Relaxed structures: P4/nmm LaCuOS(001) on P4/nmm BaZrN2(001)

1 cell of LaCuOS(001) on 1 of BaZrN2(001), with [010] along [100]; the film is strained by +5.0% and +5.0% in the plane and −6.3% along its normal. The learned potential PET-MAD placed the film on the substrate, for up to three pairs of terminations. DFT then relaxed up to 6 Å on each side of the interface, with the rest of the substrate held and the rest of the film rigid, and the same atoms of each slab alone.

The interface (6 Ba, 6 Cu, 6 La, 12 N, 6 O, 6 S and 6 Zr atoms), relaxed in r2SCAN+rVV10:
48
Lattice="4.1627 0 0 0 4.1627 0 0 0 61.44" pbc="T T F"
Ba 0.007 2.078 6.926
N 2.077 4.157 7.274
Zr 2.082 4.161 9.25
N 2.081 2.079 9.987
N 0.002 4.159 9.984
Zr 0 2.081 10.707
N 0 2.081 12.697
Ba 2.081 0 12.88
Ba 0 2.081 15.425
N 2.081 0 15.607
Zr 2.081 0 17.599
N 0 0 18.333
N 2.081 2.081 18.333
Zr 0 2.081 19.067
N 0 2.081 21.059
Ba 2.081 0 21.241
Ba 0 2.081 23.786
N 2.081 0 23.969
Zr 2.082 0.001 25.957
N 0.001 0.002 26.687
N 2.083 2.083 26.666
Zr 0.002 2.083 27.413
N 0.003 2.083 29.389
Ba 2.084 0.005 29.755
Cu 0.002 2.087 31.306
S 2.086 2.089 32.381
La 0.014 0.01 34.038
O 2.095 0.01 35.216
O 0.013 2.091 35.198
La 2.095 2.091 36.381
S 0.014 0.01 37.96
Cu 2.093 0.012 39.195
Cu 0.015 2.093 39.194
S 2.097 2.093 40.427
La 0.014 0.012 41.994
O 2.094 0.013 43.16
O 0.014 2.092 43.162
La 2.095 2.094 44.327
S 0.014 0.01 45.894
Cu 2.093 0.012 47.129
Cu 0.015 2.093 47.127
S 2.097 2.093 48.361
La 0.015 0.013 49.898
O 2.097 0.013 51.081
O 0.015 2.094 51.059
La 2.096 2.093 52.22
S 0.005 0.02 53.957
Cu 2.087 0.004 54.629

The strained slab of P4/nmm LaCuOS(001) alone (6 Cu, 6 La, 6 O and 6 S atoms), relaxed in r2SCAN+rVV10:
24
Lattice="4.1627 0 0 0 4.1627 0 0 0 36" pbc="T T F"
Cu 0.185 2.097 6.485
S 2.261 2.098 7.141
La 4.159 0.016 8.891
O 2.096 0.016 10.069
O 0.02 2.097 10.054
La 2.094 2.097 11.231
S 0.02 0.013 12.803
Cu 2.1 0.016 14.038
Cu 0.021 2.096 14.037
S 2.103 2.096 15.27
La 0.02 0.015 16.837
O 2.1 0.016 18.003
O 0.02 2.096 18.005
La 2.101 2.097 19.171
S 0.02 0.013 20.737
Cu 2.1 0.016 21.972
Cu 0.021 2.096 21.971
S 2.103 2.096 23.204
La 0.021 0.016 24.741
O 2.103 0.016 25.924
O 0.022 2.098 25.902
La 2.102 2.096 27.063
S 0.011 0.024 28.8
Cu 2.094 0.007 29.472
